Relaxed structures from a DFT study of CN on Se's site in free-standing monolayer 2H-MoSe2

They can include metastable forms and reference structures, such as a clean host or a free molecule. Learned potentials proposed many of the starting structures, and made any amorphous part.

A slab (CMo36NSe71, charge -2, net moment 1 μB), relaxed in r2SCAN+rVV10:
109
Lattice="19.822 0 0 -9.911 17.1663 0 0 0 19" pbc="T T F"
Se 0 1.975 7.548
Se -1.658 4.837 7.634
Se 1.658 4.837 7.634
Se 3.286 1.885 7.686
Se 6.588 1.903 7.728
Se 9.911 1.906 7.73
Se 13.235 1.902 7.727
Se 16.537 1.885 7.686
Se 4.946 4.763 7.7
Se 8.255 4.757 7.721
Se 11.567 4.757 7.721
Se 14.876 4.763 7.7
Se 6.602 7.623 7.711
Se 9.911 7.619 7.719
Se 13.22 7.623 7.711
Se -3.305 7.66 7.687
Se 0 7.688 7.668
Se 3.305 7.66 7.687
Se -4.95 10.5 7.71
Se -1.652 10.526 7.702
Se 1.653 10.526 7.702
Se 4.95 10.5 7.711
Se 8.248 10.476 7.721
Se 11.574 10.476 7.721
Se -6.594 13.344 7.7
Se 6.594 13.344 7.7
Se 9.911 13.306 7.716
Se -3.31 13.373 7.727
Se 0 13.378 7.719
Se 3.311 13.373 7.728
Se -4.996 16.219 7.731
Se -1.663 16.225 7.73
Se 1.663 16.225 7.73
Se 4.996 16.219 7.731
Se -8.369 16.211 7.823
Se 8.369 16.21 7.823
Mo -1.595 2.928 9.264
Mo 1.595 2.927 9.264
Mo -3.29 5.751 9.333
Mo 0 5.772 9.302
Mo 3.29 5.75 9.333
Mo -1.649 8.61 9.344
Mo 1.65 8.61 9.344
Mo 3.271 0.002 9.39
Mo 6.586 0 9.384
Mo 9.911 0.006 9.386
Mo 13.237 0 9.384
Mo 16.551 0.001 9.39
Mo 4.912 2.86 9.36
Mo 8.248 2.855 9.381
Mo 11.574 2.855 9.381
Mo 14.91 2.861 9.359
Mo 6.594 5.715 9.365
Mo 9.911 5.713 9.375
Mo 13.229 5.715 9.365
Mo -4.944 8.588 9.36
Mo 4.945 8.588 9.36
Mo 8.252 8.567 9.371
Mo 11.57 8.567 9.371
Mo -6.588 11.448 9.373
Mo 6.588 11.448 9.374
Mo 9.911 11.411 9.375
Mo -3.3 11.455 9.37
Mo 0 11.466 9.366
Mo 3.301 11.455 9.37
Mo 8.25 14.181 9.388
Mo 11.572 14.182 9.387
Mo -4.972 14.308 9.384
Mo -1.652 14.318 9.381
Mo 1.653 14.318 9.381
Mo 4.972 14.308 9.385
Mo 0 0.303 9.479
C -0.001 2.187 10.474
Se 3.194 1.938 10.994
Se 6.564 1.915 11.027
Se 9.911 1.911 11.038
Se 13.258 1.915 11.027
Se 16.628 1.938 10.993
Se -1.619 4.782 10.966
Se 1.619 4.781 10.965
Se 4.918 4.771 11.006
Se 8.246 4.766 11.028
Se 11.576 4.766 11.028
Se 14.904 4.772 11.006
Se -3.286 7.637 11.006
Se 0 7.645 10.99
Se 3.286 7.637 11.006
Se 6.591 7.621 11.02
Se 9.911 7.621 11.026
Se 13.231 7.621 11.019
Se -4.944 10.486 11.025
Se -1.647 10.501 11.018
Se 1.648 10.501 11.018
Se 4.944 10.486 11.025
Se 8.247 10.471 11.026
Se 11.576 10.471 11.026
Se -3.307 13.36 11.031
Se 0 13.362 11.034
Se 3.307 13.36 11.031
Se -8.316 16.166 11.005
Se -4.992 16.222 11.043
Se -1.663 16.223 11.039
Se 1.664 16.223 11.039
Se 4.992 16.222 11.043
Se 8.316 16.165 11.005
Se -6.59 13.328 11.063
Se 6.59 13.328 11.064
Se 9.911 13.294 11.05
N 0 1.404 11.452

A slab (CMo36NSe71, charge -2, net moment 1 μB), relaxed in HSE06:
109
Lattice="19.6876 0 0 -9.8438 17.05 0 0 0 19" pbc="T T F"
Se 0 1.895 7.386
Se 3.288 1.888 7.478
Se 6.561 1.893 7.521
Se 9.845 1.893 7.532
Se 13.128 1.893 7.521
Se 16.402 1.888 7.479
Se -1.637 4.743 7.481
Se 1.638 4.744 7.48
Se 4.919 4.733 7.514
Se 8.204 4.735 7.53
Se 11.485 4.735 7.53
Se 14.77 4.733 7.514
Se -3.279 7.577 7.52
Se 0.001 7.585 7.512
Se 3.281 7.578 7.519
Se 6.56 7.577 7.531
Se 9.845 7.576 7.533
Se 13.128 7.578 7.53
Se -4.92 10.418 7.531
Se -1.64 10.421 7.528
Se 1.64 10.42 7.529
Se 4.921 10.418 7.531
Se 8.203 10.421 7.531
Se 11.486 10.421 7.531
Se -6.561 13.263 7.521
Se -3.279 13.259 7.529
Se 0.001 13.259 7.531
Se 3.28 13.26 7.529
Se 6.562 13.262 7.521
Se 9.844 13.263 7.513
Se -8.195 16.102 7.482
Se -4.914 16.097 7.511
Se -1.637 16.102 7.529
Se 1.638 16.101 7.528
Se 4.915 16.097 7.511
Se 8.195 16.102 7.482
Mo 0 0.048 9.086
Mo 3.28 0.005 9.141
Mo 16.409 0.006 9.141
Mo -1.603 2.818 9.086
Mo 1.605 2.818 9.085
Mo 0 5.677 9.142
Mo 6.558 -0.001 9.168
Mo 9.844 -0.001 9.177
Mo 13.13 -0.001 9.168
Mo 4.903 2.837 9.153
Mo 8.197 2.839 9.174
Mo 11.493 2.84 9.174
Mo 14.785 2.836 9.153
Mo -3.267 5.672 9.153
Mo 3.269 5.673 9.153
Mo 6.556 5.677 9.171
Mo 9.844 5.681 9.177
Mo 13.132 5.678 9.171
Mo -4.915 8.519 9.174
Mo -1.64 8.52 9.168
Mo 1.641 8.519 9.168
Mo 4.916 8.52 9.174
Mo 8.203 8.525 9.178
Mo 11.486 8.525 9.178
Mo -6.561 11.373 9.174
Mo -3.28 11.366 9.177
Mo 0 11.365 9.177
Mo 3.281 11.365 9.177
Mo 6.561 11.373 9.174
Mo 9.845 11.376 9.171
Mo -8.209 14.224 9.153
Mo -4.924 14.212 9.168
Mo -1.64 14.208 9.177
Mo 1.641 14.208 9.177
Mo 4.925 14.211 9.168
Mo 8.209 14.223 9.153
C -0.002 1.891 10.404
Se 3.222 1.899 10.78
Se 6.538 1.895 10.811
Se 9.845 1.895 10.82
Se 13.15 1.895 10.811
Se 16.466 1.898 10.781
Se -1.612 4.682 10.779
Se 1.614 4.681 10.778
Se 4.901 4.723 10.806
Se 8.197 4.733 10.821
Se 11.491 4.733 10.821
Se 14.788 4.723 10.806
Se -3.271 7.556 10.813
Se 0.001 7.556 10.807
Se 3.272 7.556 10.813
Se 6.556 7.572 10.82
Se 9.845 7.576 10.824
Se 13.133 7.572 10.82
Se -4.921 10.417 10.821
Se -1.639 10.412 10.821
Se 1.64 10.411 10.821
Se 4.922 10.417 10.821
Se 8.205 10.428 10.819
Se 11.483 10.427 10.82
Se -6.574 13.281 10.812
Se -3.287 13.264 10.82
Se 0.001 13.259 10.824
Se 3.288 13.265 10.82
Se 6.575 13.28 10.812
Se 9.844 13.284 10.807
Se -4.939 16.112 10.808
Se -1.646 16.106 10.82
Se 1.646 16.106 10.821
Se 4.94 16.112 10.807
Se -8.236 16.154 10.777
Se 8.237 16.154 10.777
N 0.005 1.898 11.614

A slab (CMo36NSe71, charge +1), relaxed in HSE06:
109
Lattice="19.6876 0 0 -9.8438 17.05 0 0 0 19" pbc="T T F"
Se -0.015 1.889 7.846
Se 3.328 1.87 7.783
Se 6.584 1.89 7.819
Se 9.851 1.895 7.83
Se 13.124 1.897 7.841
Se 4.938 4.749 7.809
Se 8.22 4.744 7.822
Se 11.496 4.744 7.841
Se 1.64 4.794 7.783
Se 3.285 7.604 7.819
Se 6.575 7.593 7.822
Se 9.856 7.589 7.839
Se 1.63 10.422 7.839
Se 4.923 10.431 7.83
Se 8.213 10.431 7.842
Se -0.013 13.257 7.845
Se 3.274 13.262 7.837
Se 6.561 13.265 7.841
Se -1.647 16.097 7.839
Se 1.634 16.101 7.837
Se 4.914 16.102 7.839
Se 16.412 1.903 7.872
Se -1.648 4.692 7.894
Se 14.775 4.743 7.863
Se -3.284 7.562 7.873
Se -0.015 7.578 7.853
Se 13.131 7.583 7.858
Se -4.929 10.419 7.868
Se -1.654 10.414 7.86
Se 11.488 10.428 7.858
Se -6.58 13.272 7.873
Se -3.296 13.258 7.86
Se 9.851 13.271 7.863
Se -8.248 16.124 7.894
Se -4.933 16.095 7.853
Se 8.21 16.109 7.872
Mo 1.727 2.895 9.416
Mo 3.27 0.02 9.496
Mo 6.561 0.007 9.487
Mo 9.838 0.002 9.485
Mo 13.117 -0.001 9.49
Mo 4.939 2.845 9.457
Mo 8.21 2.848 9.474
Mo 11.482 2.845 9.488
Mo 14.75 2.843 9.507
Mo 0.009 5.669 9.496
Mo 3.29 5.701 9.457
Mo 6.573 5.693 9.465
Mo 9.848 5.69 9.485
Mo 13.127 5.686 9.507
Mo 16.412 5.668 9.532
Mo -1.645 8.519 9.514
Mo 1.643 8.525 9.487
Mo 4.928 8.533 9.474
Mo 8.208 8.531 9.485
Mo 11.486 8.53 9.504
Mo 14.764 8.522 9.518
Mo -3.287 11.367 9.514
Mo -0.006 11.364 9.499
Mo 3.278 11.366 9.486
Mo 6.561 11.369 9.488
Mo 9.844 11.372 9.507
Mo 13.118 11.373 9.518
Mo -4.932 14.213 9.514
Mo -1.649 14.21 9.499
Mo 1.633 14.208 9.489
Mo 4.914 14.207 9.49
Mo 8.193 14.2 9.508
Mo 11.471 14.227 9.533
Mo 6.545 17.043 9.503
Mo 19.639 0.03 9.558
Mo 18.045 2.79 9.558
C 0.385 2.12 10.632
Se 3.31 1.922 11.119
Se 6.569 1.91 11.125
Se 9.838 1.899 11.134
Se 13.102 1.889 11.147
Se 4.934 4.746 11.106
Se 8.202 4.743 11.126
Se 11.476 4.736 11.144
Se 1.676 4.753 11.12
Se 0.011 7.571 11.147
Se 3.295 7.581 11.125
Se 6.565 7.579 11.126
Se 9.838 7.578 11.143
Se 1.643 10.417 11.141
Se 4.92 10.417 11.134
Se 8.196 10.417 11.144
Se 6.543 13.25 11.147
Se -0.004 13.263 11.146
Se 3.272 13.257 11.139
Se -4.925 16.121 11.147
Se -1.645 16.111 11.141
Se 1.63 16.103 11.139
Se 4.901 16.094 11.149
N -0.524 1.596 11.217
Se 16.345 1.879 11.161
Se -1.62 4.713 11.174
Se 14.752 4.732 11.17
Se -3.281 7.575 11.172
Se 13.118 7.577 11.162
Se -4.926 10.421 11.167
Se -1.639 10.42 11.16
Se 11.478 10.419 11.162
Se -6.568 13.269 11.172
Se -3.284 13.267 11.16
Se 9.83 13.257 11.17
Se -8.216 16.138 11.175
Se 8.156 16.063 11.162

A slab (CMo36NSe71, net moment 1 μB), relaxed in HSE06:
109
Lattice="19.6876 0 0 -9.8438 17.05 0 0 0 19" pbc="T T F"
Se 0 1.875 7.567
Se 3.283 1.887 7.628
Se 16.405 1.888 7.629
Se 4.923 4.736 7.647
Se 14.765 4.736 7.648
Se -1.641 4.758 7.605
Se 1.641 4.758 7.605
Se -3.284 7.586 7.647
Se 0 7.599 7.634
Se 3.284 7.586 7.647
Se 6.56 1.898 7.659
Se 9.844 1.899 7.664
Se 13.128 1.898 7.659
Se 8.204 4.737 7.661
Se 11.484 4.737 7.661
Se 6.564 7.58 7.659
Se 9.844 7.579 7.663
Se 13.124 7.58 7.659
Se -4.924 10.425 7.661
Se -1.642 10.432 7.654
Se 1.643 10.432 7.654
Se 4.924 10.425 7.661
Se 8.205 10.423 7.666
Se 11.483 10.423 7.666
Se -6.566 13.267 7.667
Se -3.283 13.269 7.663
Se 0 13.271 7.661
Se 3.284 13.269 7.663
Se 6.566 13.267 7.668
Se 9.844 13.265 7.666
Se -8.229 16.115 7.686
Se -4.923 16.105 7.658
Se -1.641 16.11 7.662
Se 1.641 16.11 7.663
Se 4.924 16.105 7.659
Se 8.23 16.115 7.687
Mo -1.608 2.845 9.227
Mo 1.608 2.844 9.226
Mo 3.276 0.006 9.306
Mo 6.558 0.006 9.31
Mo 9.844 0.006 9.313
Mo 13.13 0.006 9.31
Mo 16.412 0.006 9.306
Mo 4.903 2.843 9.297
Mo 8.199 2.845 9.312
Mo 11.489 2.845 9.312
Mo 14.785 2.843 9.297
Mo -3.273 5.681 9.285
Mo 0 5.69 9.265
Mo 3.273 5.681 9.284
Mo 6.558 5.683 9.305
Mo 9.844 5.685 9.312
Mo 13.13 5.683 9.306
Mo -4.92 8.526 9.306
Mo -1.64 8.53 9.295
Mo 1.64 8.53 9.295
Mo 4.92 8.526 9.306
Mo 8.203 8.526 9.313
Mo 11.485 8.526 9.313
Mo -6.563 11.37 9.314
Mo -3.282 11.372 9.309
Mo 0 11.373 9.306
Mo 3.282 11.372 9.309
Mo 6.563 11.37 9.314
Mo 9.844 11.371 9.318
Mo -4.923 14.216 9.313
Mo -1.641 14.215 9.312
Mo 1.642 14.215 9.312
Mo 4.924 14.216 9.314
Mo 8.207 14.21 9.32
Mo 11.48 14.21 9.32
Mo 0.001 0.056 9.351
C -0.001 2.046 10.471
Se 3.22 1.912 10.931
Se 16.468 1.913 10.931
Se -1.616 4.709 10.914
Se 1.616 4.708 10.914
Se 4.904 4.736 10.945
Se 14.784 4.736 10.946
Se -3.271 7.569 10.945
Se 0 7.568 10.935
Se 3.271 7.569 10.945
Se 6.543 1.903 10.955
Se 9.844 1.901 10.962
Se 13.145 1.904 10.956
Se 8.197 4.739 10.96
Se 11.491 4.739 10.96
Se 6.556 7.576 10.958
Se 9.844 7.578 10.963
Se 13.132 7.576 10.958
Se -4.918 10.418 10.96
Se -1.639 10.418 10.954
Se 1.639 10.418 10.954
Se 4.919 10.418 10.96
Se 8.202 10.419 10.965
Se 11.486 10.419 10.965
Se -6.559 13.263 10.965
Se -3.281 13.266 10.961
Se 0 13.265 10.96
Se 3.281 13.266 10.962
Se 6.559 13.263 10.966
Se 9.844 13.263 10.976
Se -8.186 16.106 10.958
Se -4.926 16.114 10.961
Se -1.643 16.111 10.961
Se 1.644 16.111 10.961
Se 4.927 16.114 10.962
Se 8.187 16.107 10.959
N 0.003 1.303 11.433

A slab (CMo36NSe71, net moment 1 μB), relaxed in HSE06:
109
Lattice="19.6876 0 0 -9.8438 17.05 0 0 0 19" pbc="T T F"
Se -0.018 1.903 7.566
Se 3.299 1.883 7.604
Se 6.57 1.892 7.645
Se 1.635 4.739 7.627
Se 4.921 4.736 7.646
Se -6.557 13.253 7.645
Se 9.843 13.259 7.646
Se -8.185 16.09 7.604
Se -4.904 16.091 7.633
Se 8.196 16.104 7.627
Se 9.849 1.893 7.659
Se 13.131 1.894 7.665
Se 16.429 1.911 7.684
Se -1.645 4.706 7.684
Se 8.205 4.735 7.657
Se 11.487 4.735 7.664
Se 14.769 4.733 7.665
Se -3.279 7.57 7.665
Se 0 7.574 7.657
Se 3.282 7.573 7.657
Se 6.563 7.576 7.659
Se 9.844 7.576 7.662
Se 13.126 7.574 7.664
Se -4.919 10.413 7.659
Se -1.636 10.413 7.661
Se 1.646 10.414 7.661
Se 4.925 10.416 7.662
Se 8.203 10.417 7.659
Se 11.485 10.416 7.657
Se -3.272 13.252 7.652
Se 0.008 13.255 7.659
Se 3.287 13.257 7.66
Se 6.566 13.26 7.657
Se -1.63 16.097 7.652
Se 1.647 16.1 7.661
Se 4.924 16.102 7.657
Mo 0.018 0.025 9.226
Mo 1.626 2.811 9.226
Mo 16.414 0.001 9.304
Mo -1.594 2.813 9.35
Mo 4.915 2.834 9.283
Mo 8.202 2.838 9.304
Mo 11.486 2.84 9.312
Mo 14.768 2.843 9.318
Mo 0.002 5.674 9.305
Mo 3.272 5.665 9.295
Mo 6.559 5.678 9.304
Mo 9.843 5.681 9.311
Mo 13.128 5.68 9.316
Mo 16.405 5.678 9.318
Mo -4.921 8.522 9.312
Mo -1.636 8.519 9.312
Mo 1.642 8.517 9.308
Mo 4.922 8.518 9.31
Mo 8.203 8.523 9.311
Mo 11.485 8.524 9.311
Mo -6.561 11.367 9.304
Mo -3.278 11.362 9.307
Mo 0.005 11.361 9.31
Mo 3.285 11.363 9.311
Mo 6.567 11.368 9.31
Mo 9.845 11.37 9.304
Mo -8.201 14.215 9.283
Mo -4.918 14.205 9.293
Mo -1.636 14.204 9.304
Mo 1.646 14.205 9.31
Mo 4.928 14.208 9.308
Mo 8.212 14.223 9.295
Mo -6.558 17.046 9.264
Mo -3.278 17.046 9.293
Mo 0.004 17.047 9.307
Mo 3.288 17.047 9.312
C 0.13 1.818 10.47
Se 3.245 1.886 10.913
Se 6.549 1.889 10.944
Se 1.625 4.673 10.93
Se 4.912 4.719 10.944
Se -6.566 13.273 10.943
Se 9.852 13.276 10.944
Se -8.215 16.136 10.913
Se -4.931 16.106 10.934
Se 8.248 16.145 10.929
Se 9.84 1.891 10.958
Se 13.124 1.889 10.964
Se 16.4 1.877 10.957
Se -1.63 4.747 10.957
Se 8.197 4.731 10.956
Se 11.482 4.734 10.963
Se 14.766 4.734 10.974
Se -3.279 7.579 10.964
Se 0.007 7.567 10.96
Se 3.278 7.555 10.954
Se 6.561 7.57 10.958
Se 9.843 7.577 10.961
Se 13.125 7.578 10.963
Se -4.922 10.422 10.958
Se -1.637 10.416 10.959
Se 1.645 10.412 10.959
Se 4.926 10.415 10.96
Se 8.208 10.422 10.958
Se 11.485 10.425 10.956
Se -3.282 13.262 10.952
Se 0.003 13.258 10.958
Se 3.288 13.259 10.959
Se 6.579 13.273 10.954
Se -1.643 16.101 10.952
Se 1.644 16.099 10.959
Se 4.933 16.1 10.959
N -0.513 2.188 11.434

A slab (CMo36NSe71, charge +1), relaxed in rev-vdW-DF2:
109
Lattice="19.8217 0 0 -9.9108 17.1661 0 0 0 19" pbc="T T F"
Se -0.011 1.901 7.829
Se 3.356 1.88 7.774
Se 6.632 1.901 7.817
Se 9.92 1.905 7.828
Se 13.215 1.907 7.839
Se 1.655 4.827 7.774
Se 4.975 4.78 7.805
Se 8.278 4.774 7.82
Se 11.576 4.774 7.84
Se 6.622 7.643 7.82
Se 9.926 7.638 7.838
Se 3.311 7.654 7.817
Se 1.643 10.49 7.838
Se 4.958 10.499 7.829
Se 8.271 10.499 7.84
Se -0.011 13.345 7.845
Se 3.297 13.349 7.836
Se 6.608 13.352 7.839
Se -1.656 16.204 7.838
Se 1.647 16.208 7.836
Se 4.947 16.207 7.836
Se 16.522 1.911 7.867
Se -1.657 4.722 7.889
Se 14.876 4.772 7.861
Se -3.305 7.611 7.871
Se -0.014 7.628 7.851
Se 13.222 7.632 7.857
Se -4.961 10.487 7.867
Se -1.664 10.482 7.859
Se 11.569 10.496 7.857
Se -3.317 13.345 7.859
Se -6.624 13.36 7.872
Se 9.92 13.358 7.861
Se -8.302 16.232 7.891
Se -4.964 16.201 7.851
Se 8.265 16.215 7.867
Mo 1.747 2.916 9.428
Mo 3.294 0.02 9.513
Mo 6.607 0.006 9.507
Mo 9.907 0 9.507
Mo 4.974 2.863 9.475
Mo 8.268 2.866 9.495
Mo 11.562 2.862 9.508
Mo 14.851 2.86 9.527
Mo 0.012 5.703 9.512
Mo 3.315 5.737 9.475
Mo 6.621 5.729 9.485
Mo 9.918 5.726 9.506
Mo 13.218 5.722 9.528
Mo -1.654 8.573 9.535
Mo 1.657 8.579 9.507
Mo 4.965 8.588 9.495
Mo 8.266 8.587 9.506
Mo 11.566 8.585 9.526
Mo 14.866 8.576 9.539
Mo -3.309 11.441 9.536
Mo -0.004 11.438 9.521
Mo 3.302 11.44 9.507
Mo 6.608 11.443 9.509
Mo 9.913 11.447 9.528
Mo 13.209 11.448 9.54
Mo -4.965 14.308 9.535
Mo -1.659 14.304 9.521
Mo 1.646 14.301 9.511
Mo 4.95 14.301 9.511
Mo 8.251 14.292 9.528
Mo 3.298 17.163 9.511
Mo 6.59 17.156 9.521
Mo 19.772 0.032 9.574
Mo 18.172 2.802 9.573
Mo 16.526 5.702 9.552
Mo 11.549 14.322 9.553
C 0.391 2.134 10.63
Se 4.969 4.776 11.148
N -0.531 1.603 11.226
Se 3.333 1.934 11.16
Se 6.615 1.921 11.168
Se 9.907 1.91 11.177
Se 13.194 1.9 11.19
Se 16.458 1.89 11.202
Se -1.626 4.735 11.213
Se 1.689 4.78 11.16
Se 8.26 4.773 11.169
Se 11.556 4.766 11.187
Se 14.855 4.761 11.212
Se -3.301 7.621 11.215
Se 0.014 7.617 11.188
Se 3.32 7.628 11.168
Se 6.612 7.628 11.169
Se 9.908 7.627 11.187
Se 13.209 7.626 11.206
Se -4.958 10.488 11.211
Se -1.649 10.487 11.204
Se 1.656 10.483 11.185
Se 4.956 10.485 11.178
Se 8.254 10.485 11.188
Se 11.557 10.487 11.206
Se -0.002 13.35 11.19
Se 3.297 13.345 11.183
Se 6.59 13.337 11.19
Se 9.899 13.345 11.213
Se -6.613 13.358 11.215
Se -3.305 13.355 11.204
Se -4.959 16.23 11.189
Se -1.656 16.219 11.185
Se 1.643 16.21 11.182
Se 4.937 16.202 11.192
Se 8.215 16.17 11.203
Se -8.275 16.252 11.214

A slab (CMo36NSe71, net moment 1 μB), relaxed in rev-vdW-DF2:
109
Lattice="19.8217 0 0 -9.9108 17.1661 0 0 0 19" pbc="T T F"
Se -0.017 1.917 7.546
Se 3.32 1.902 7.594
Se 6.613 1.907 7.639
Se 1.645 4.775 7.616
Se 4.953 4.77 7.64
Se -0.001 7.628 7.65
Se -6.604 13.346 7.639
Se -3.297 13.345 7.646
Se 9.908 13.352 7.64
Se -8.246 16.201 7.594
Se -4.942 16.205 7.627
Se -1.643 16.21 7.647
Se 8.25 16.214 7.617
Se 9.914 1.908 7.654
Se 13.218 1.908 7.658
Se 16.539 1.925 7.675
Se -1.657 4.741 7.674
Se 8.259 4.77 7.652
Se 11.563 4.77 7.658
Se 14.867 4.768 7.657
Se -3.302 7.625 7.658
Se 3.303 7.627 7.651
Se 6.606 7.631 7.654
Se 9.909 7.63 7.656
Se 13.213 7.628 7.658
Se -4.954 10.487 7.654
Se -1.649 10.487 7.655
Se 1.655 10.488 7.655
Se 4.957 10.489 7.657
Se 8.257 10.491 7.654
Se 11.561 10.49 7.652
Se 0.006 13.348 7.653
Se 3.307 13.35 7.655
Se 6.609 13.353 7.651
Se 1.656 16.212 7.655
Se 4.956 16.214 7.65
Mo 0.015 0.03 9.236
Mo 1.634 2.832 9.236
Mo 3.3 0.002 9.277
Mo 6.607 -0.001 9.31
Mo 9.913 0 9.324
Mo 13.22 0 9.328
Mo 16.528 0.003 9.317
Mo 4.946 2.856 9.299
Mo 8.255 2.86 9.321
Mo 11.563 2.862 9.329
Mo 14.867 2.864 9.332
Mo 0.002 5.712 9.317
Mo 3.291 5.706 9.311
Mo 6.602 5.719 9.321
Mo 9.908 5.722 9.328
Mo 13.216 5.721 9.332
Mo 16.516 5.719 9.332
Mo -4.956 8.582 9.329
Mo -1.649 8.579 9.327
Mo 1.652 8.577 9.324
Mo 4.953 8.578 9.327
Mo 8.257 8.584 9.328
Mo 11.561 8.585 9.328
Mo -6.608 11.447 9.321
Mo -3.302 11.443 9.324
Mo 0.003 11.441 9.326
Mo 3.306 11.443 9.328
Mo 6.61 11.448 9.327
Mo 9.91 11.45 9.321
Mo -8.259 14.316 9.299
Mo -4.955 14.305 9.31
Mo -1.649 14.304 9.321
Mo 1.655 14.304 9.327
Mo 4.961 14.308 9.325
Mo 8.266 14.324 9.311
Mo -1.601 2.831 9.358
C 0.124 1.832 10.475
Se 3.258 1.904 10.949
Se -8.278 16.253 10.95
Se 6.59 1.905 10.983
Se 9.905 1.907 10.997
Se 13.214 1.905 11.002
Se 16.517 1.894 10.992
Se 1.632 4.704 10.966
Se -1.641 4.776 10.992
Se 4.942 4.754 10.983
Se 8.251 4.765 10.996
Se 11.559 4.769 11.002
Se 14.867 4.768 11.011
Se -3.301 7.631 11.002
Se 0.005 7.617 10.996
Se 3.298 7.608 10.993
Se 6.604 7.624 10.998
Se 9.908 7.631 11.001
Se 13.213 7.632 11.002
Se -4.958 10.495 10.997
Se -1.65 10.489 10.998
Se 1.654 10.485 10.998
Se 4.958 10.489 10.999
Se 8.262 10.496 10.998
Se 11.561 10.499 10.996
Se -6.613 13.367 10.983
Se -3.307 13.356 10.991
Se 0.001 13.351 10.997
Se 3.309 13.352 10.998
Se 6.623 13.367 10.993
Se 9.917 13.37 10.983
Se -4.972 16.222 10.97
Se -1.658 16.214 10.991
Se 1.654 16.212 10.998
Se 4.968 16.214 10.997
Se 8.305 16.261 10.967
N -0.522 2.208 11.454

A slab (CMo36NSe71, charge -1, net moment 2 μB), relaxed in rev-vdW-DF2:
109
Lattice="19.8217 0 0 -9.9108 17.1661 0 0 0 19" pbc="T T F"
Se 0 1.907 7.373
Se 3.307 1.905 7.466
Se 6.606 1.906 7.507
Se 9.911 1.907 7.517
Se 13.216 1.906 7.507
Se 16.514 1.905 7.467
Se -1.652 4.773 7.466
Se 1.651 4.773 7.466
Se 4.952 4.766 7.501
Se 8.258 4.767 7.517
Se 11.564 4.767 7.517
Se 14.87 4.766 7.501
Se -3.302 7.629 7.507
Se 0 7.634 7.498
Se 3.302 7.629 7.507
Se 6.606 7.629 7.517
Se 9.911 7.629 7.52
Se 13.216 7.629 7.517
Se -4.955 10.491 7.517
Se -1.652 10.492 7.512
Se 1.652 10.492 7.512
Se 4.955 10.491 7.517
Se 8.258 10.492 7.517
Se 11.563 10.492 7.517
Se -6.607 13.353 7.507
Se -3.302 13.351 7.512
Se 0 13.351 7.514
Se 3.302 13.35 7.512
Se 6.607 13.353 7.507
Se 9.911 13.356 7.502
Se -8.255 16.21 7.466
Se -4.952 16.21 7.498
Se -1.65 16.212 7.512
Se 1.65 16.211 7.512
Se 4.952 16.21 7.498
Se 8.255 16.21 7.466
Mo 0 0.045 9.098
Mo -1.613 2.839 9.098
Mo 1.613 2.838 9.098
Mo 3.293 0.006 9.15
Mo 6.603 -0.001 9.178
Mo 13.218 -0.001 9.178
Mo 16.529 0.006 9.151
Mo 4.938 2.856 9.165
Mo 8.254 2.858 9.186
Mo 11.568 2.858 9.186
Mo 14.884 2.856 9.165
Mo -3.29 5.709 9.165
Mo 0 5.71 9.15
Mo 3.29 5.709 9.165
Mo 6.6 5.718 9.183
Mo 9.911 5.72 9.19
Mo 13.221 5.718 9.183
Mo -4.95 8.58 9.186
Mo -1.649 8.58 9.178
Mo 1.649 8.58 9.178
Mo 4.95 8.58 9.186
Mo 8.257 8.584 9.19
Mo 11.565 8.584 9.19
Mo -3.302 11.445 9.186
Mo 0 11.444 9.185
Mo 3.302 11.445 9.186
Mo 6.608 11.45 9.186
Mo -6.608 11.45 9.186
Mo 9.911 11.452 9.183
Mo -8.263 14.323 9.165
Mo -4.956 14.309 9.178
Mo -1.652 14.305 9.185
Mo 1.652 14.305 9.185
Mo 4.956 14.309 9.178
Mo 8.263 14.323 9.165
Mo 0 17.164 9.186
C 0 1.908 10.402
Se 3.239 1.912 10.816
Se 6.584 1.907 10.848
Se 13.238 1.907 10.848
Se 16.582 1.912 10.816
Se -1.624 4.711 10.816
Se 1.623 4.71 10.816
Se 4.934 4.756 10.844
Se 14.888 4.756 10.844
Se -3.291 7.61 10.848
Se 0 7.604 10.84
Se 3.291 7.609 10.848
Se -6.618 13.372 10.848
Se 6.618 13.372 10.848
Se 9.911 13.376 10.844
Se -4.978 16.225 10.84
Se 4.978 16.225 10.84
Se -8.295 16.266 10.816
Se 8.295 16.266 10.816
Se 9.911 1.906 10.857
Se 8.252 4.765 10.858
Se 11.57 4.765 10.858
Se 6.601 7.625 10.858
Se 9.911 7.629 10.861
Se 13.221 7.625 10.858
Se -4.955 10.491 10.857
Se -1.651 10.484 10.855
Se 1.65 10.484 10.855
Se 4.955 10.491 10.857
Se 8.26 10.499 10.858
Se 11.562 10.499 10.858
Se -3.309 13.356 10.855
Se 0 13.351 10.857
Se 3.308 13.356 10.855
Se -1.658 16.214 10.855
Se 1.658 16.214 10.855
N -0.002 1.909 11.627
